Relaxed crystal structures

Cu6TaNbS8 (P-4m2), relaxed in HSE06:
{"group": "P-4m2", "cell": {"a": 7.876, "c": 5.569}, "sites": [["Cu", "1a", 0, 0, 0], ["Cu", "1b", 0.5, 0.5, 0], ["Cu", "4i", 0.2494, 0.2494, 0.5], ["Ta", "1c", 0.5, 0.5, 0.5], ["Nb", "1d", 0, 0, 0.5], ["S", "4j", 0.2378, 0, 0.262], ["S", "4k", 0.2619, 0.5, 0.2622]]}

Cs3TaS4 (Pnma), relaxed in HSE06:
{"group": "Pnma", "cell": {"a": 10.016, "b": 11.806, "c": 10.127}, "sites": [["Cs", "8d", 0.9496, 0.0415, 0.2109], ["Cs", "4c", 0.1452, 0.25, 0.581], ["Ta", "4c", 0.2211, 0.25, 0.0151], ["S", "8d", 0.3314, 0.091, 0.9518], ["S", "4c", 0.0123, 0.25, 0.9265], ["S", "4c", 0.2044, 0.25, 0.2392]]}

Rb3TaS4 (Pnma), relaxed in HSE06:
{"group": "Pnma", "cell": {"a": 9.666, "b": 11.224, "c": 9.829}, "sites": [["Rb", "8d", 0.9455, 0.0431, 0.2118], ["Rb", "4c", 0.1399, 0.25, 0.5764], ["Ta", "4c", 0.2177, 0.25, 0.0135], ["S", "8d", 0.3329, 0.0829, 0.9502], ["S", "4c", 0.0028, 0.25, 0.919], ["S", "4c", 0.1969, 0.25, 0.244]]}

Rb2AgTaS4 (Fddd), relaxed in HSE06:
{"group": "Fddd", "origin": 2, "cell": {"a": 5.931, "b": 13.832, "c": 24.313}, "sites": [["Ta", "8a", 0.125, 0.125, 0.125], ["Ag", "8b", 0.625, 0.125, 0.125], ["Rb", "16g", 0.125, 0.125, 0.4472], ["S", "32h", 0.3403, 0.0263, 0.1792]]}

Rb2AgTaS4 (Fddd), relaxed in HSE06:
{"group": "Fddd", "origin": 2, "cell": {"a": 6.005, "b": 13.891, "c": 23.932}, "sites": [["Ag", "8a", 0.125, 0.125, 0.125], ["Ta", "8b", 0.625, 0.125, 0.125], ["Rb", "16g", 0.125, 0.125, 0.4457], ["S", "32h", 0.4132, 0.0272, 0.1803]]}

Cs2NaTaS4 (Fddd), relaxed in HSE06:
{"group": "Fddd", "origin": 2, "cell": {"a": 6.685, "b": 14.481, "c": 24.421}, "sites": [["Na", "8a", 0.125, 0.125, 0.125], ["Ta", "8b", 0.625, 0.125, 0.125], ["Cs", "16g", 0.125, 0.125, 0.4457], ["S", "32h", 0.4296, 0.0329, 0.1782]]}

Cs3TaS4 (I-43m), relaxed in HSE06:
{"group": "I-43m", "cell": {"a": 8.501}, "sites": [["Cs", "6b", 0, 0.5, 0.5], ["Ta", "2a", 0, 0, 0], ["S", "8c", 0.1548, 0.1548, 0.1548]]}

Cs5TaS4Cl2 (Pmmn), relaxed in HSE06:
{"group": "Pmmn", "origin": 2, "cell": {"a": 18.948, "b": 7.061, "c": 7.41}, "sites": [["Ta", "2a", 0.25, 0.25, 0.4034], ["S", "4f", 0.3525, 0.25, 0.5644], ["S", "4e", 0.25, 0.5066, 0.2219], ["Cs", "4f", 0.3984, 0.25, 0.0102], ["Cs", "2b", 0.25, 0.75, 0.8185], ["Cs", "4f", 0.6037, 0.25, 0.5992], ["Cl", "4f", 0.5744, 0.25, 0.0853]]}

Cs3TaS4 (P213), relaxed in HSE06:
{"group": "P2_13", "cell": {"a": 10.673}, "sites": [["Ta", "4a", -0.0149, -0.0149, -0.0149], ["S", "4a", 0.1069, 0.1069, 0.1069], ["S", "12b", 0.0457, -0.0022, 0.7806], ["Cs", "4a", 0.2942, 0.2942, 0.2942], ["Cs", "4a", 0.5518, 0.5518, 0.5518], ["Cs", "4a", 0.7715, 0.7715, 0.7715]]}

Cs2KTaS4 (P213), relaxed in HSE06:
{"group": "P2_13", "cell": {"a": 10.455}, "sites": [["Ta", "4a", 0.9942, 0.9942, 0.9942], ["S", "4a", 0.1175, 0.1175, 0.1175], ["S", "12b", 0.0586, 1.0086, 0.7858], ["Cs", "4a", 0.3, 0.3, 0.3], ["Cs", "4a", 0.5677, 0.5677, 0.5677], ["K", "4a", 0.79, 0.79, 0.79]]}

CsRb2TaS4 (P213), relaxed in HSE06:
{"group": "P2_13", "cell": {"a": 10.351}, "sites": [["Ta", "4a", 0.99, 0.99, 0.99], ["S", "4a", 0.1151, 0.1151, 0.1151], ["S", "12b", 0.0538, 1.0017, 0.7794], ["Rb", "4a", 0.299, 0.299, 0.299], ["Cs", "4a", 0.5646, 0.5646, 0.5646], ["Rb", "4a", 0.7815, 0.7815, 0.7815]]}

Cs2KTaS4 (P212121), relaxed in r2SCAN:
{"group": "P2_12_12_1", "cell": {"a": 9.925, "b": 9.965, "c": 11.12}, "sites": [["Cs", "4a", 0.0985, 0.0835, 0.4948], ["Cs", "4a", 0.2083, 0.2851, 0.2148], ["K", "4a", 0.1928, 0.2896, 0.802], ["Ta", "4a", 0.0309, 0.5155, 0.5074], ["S", "4a", 0.0474, 0.7422, 0.488], ["S", "4a", 0.0705, 0.9703, 0.8133], ["S", "4a", 0.0862, 0.9313, 0.1509], ["S", "4a", 0.2428, 0.4277, 0.5093]]}

Cs4TaS4I (Pmc21), relaxed in r2SCAN:
{"group": "Pmc2_1", "cell": {"a": 7.245, "b": 13.317, "c": 9.558}, "sites": [["Ta", "2a", 0, 0.1808, 0.233], ["S", "2a", 0, 0.1615, 0.9969], ["S", "2a", 0, 0.3468, 0.2934], ["S", "4c", 0.2533, 0.1033, 0.321], ["I", "2b", 0.5, 0.3656, 0.7813], ["Cs", "2a", 0, 0.1044, 0.6424], ["Cs", "2b", 0.5, 0.3323, 0.3739], ["Cs", "2a", 0, 0.4157, 0.9368], ["Cs", "2b", 0.5, 0.1024, -0.0073]]}

Cs4TaS4Cl (Pmc21), relaxed in r2SCAN:
{"group": "Pmc2_1", "cell": {"a": 7.3, "b": 15.207, "c": 7.518}, "sites": [["Ta", "2a", 0, 0.2251, 0.233], ["S", "2a", 0, 0.1871, 0.938], ["S", "2a", 0, 0.3743, 0.2637], ["S", "4c", 0.2517, 0.1639, 0.3583], ["Cl", "2b", 0.5, 0.3952, 0.8205], ["Cs", "2a", 0, 0.0296, 0.629], ["Cs", "2b", 0.5, 0.376, 0.3474], ["Cs", "2a", 0, 0.3934, 0.7597], ["Cs", "2b", 0.5, 0.1817, 0.9291]]}

Cs3TaSe4 (Pnma), relaxed in HSE06:
{"group": "Pnma", "cell": {"a": 10.375, "b": 12.185, "c": 10.441}, "sites": [["Cs", "8d", 0.9498, 0.0427, 0.2085], ["Cs", "4c", 0.1417, 0.25, 0.5865], ["Ta", "4c", 0.2202, 0.25, 0.0165], ["Se", "8d", 0.3322, 0.0877, 0.9513], ["Se", "4c", 0.0073, 0.25, 0.9263], ["Se", "4c", 0.2037, 0.25, 0.2455]]}

Cs2RbTaS4 (Pnma), relaxed in HSE06:
{"group": "Pnma", "cell": {"a": 9.726, "b": 12.17, "c": 9.845}, "sites": [["Cs", "8d", 0.9477, 0.0416, 0.21], ["Rb", "4c", 0.1372, 0.25, 0.5848], ["Ta", "4c", 0.2194, 0.25, 0.0151], ["S", "8d", 0.334, 0.0961, 0.9505], ["S", "4c", 0.0057, 0.25, 0.9212], ["S", "4c", 0.2009, 0.25, 0.2455]]}

Cs2RbTaS4 (P212121), relaxed in HSE06:
{"group": "P2_12_12_1", "cell": {"a": 9.985, "b": 10.09, "c": 11.425}, "sites": [["Cs", "4a", 0.1024, 0.0795, 0.5], ["Cs", "4a", 0.201, 0.2866, 0.2121], ["Rb", "4a", 0.1963, 0.2898, 0.7978], ["Ta", "4a", 0.0301, 0.5145, 0.5053], ["S", "4a", 0.0474, 0.7392, 0.4953], ["S", "4a", 0.076, 0.9611, 0.8253], ["S", "4a", 0.0837, 0.9414, 0.1538], ["S", "4a", 0.2398, 0.4261, 0.5058]]}

Cs2RbTaS4 (P21/c), relaxed in HSE06:
{"group": "P2_1/c", "cell": {"a": 11.468, "b": 10.072, "c": 9.959, "beta": 90.04}, "sites": [["Rb", "4e", 0.0455, 0.2098, 0.9485], ["Cs", "4e", 0.4588, 0.2125, 0.9488], ["Cs", "4e", 0.2365, 0.5807, 0.1463], ["Ta", "4e", 0.2398, 0.014, 0.2201], ["S", "4e", 0.0758, 0.9504, 0.33], ["S", "4e", 0.403, 0.949, 0.331], ["S", "4e", 0.2394, 0.9261, 0.0095], ["S", "4e", 0.2417, 0.2393, 0.2035]]}
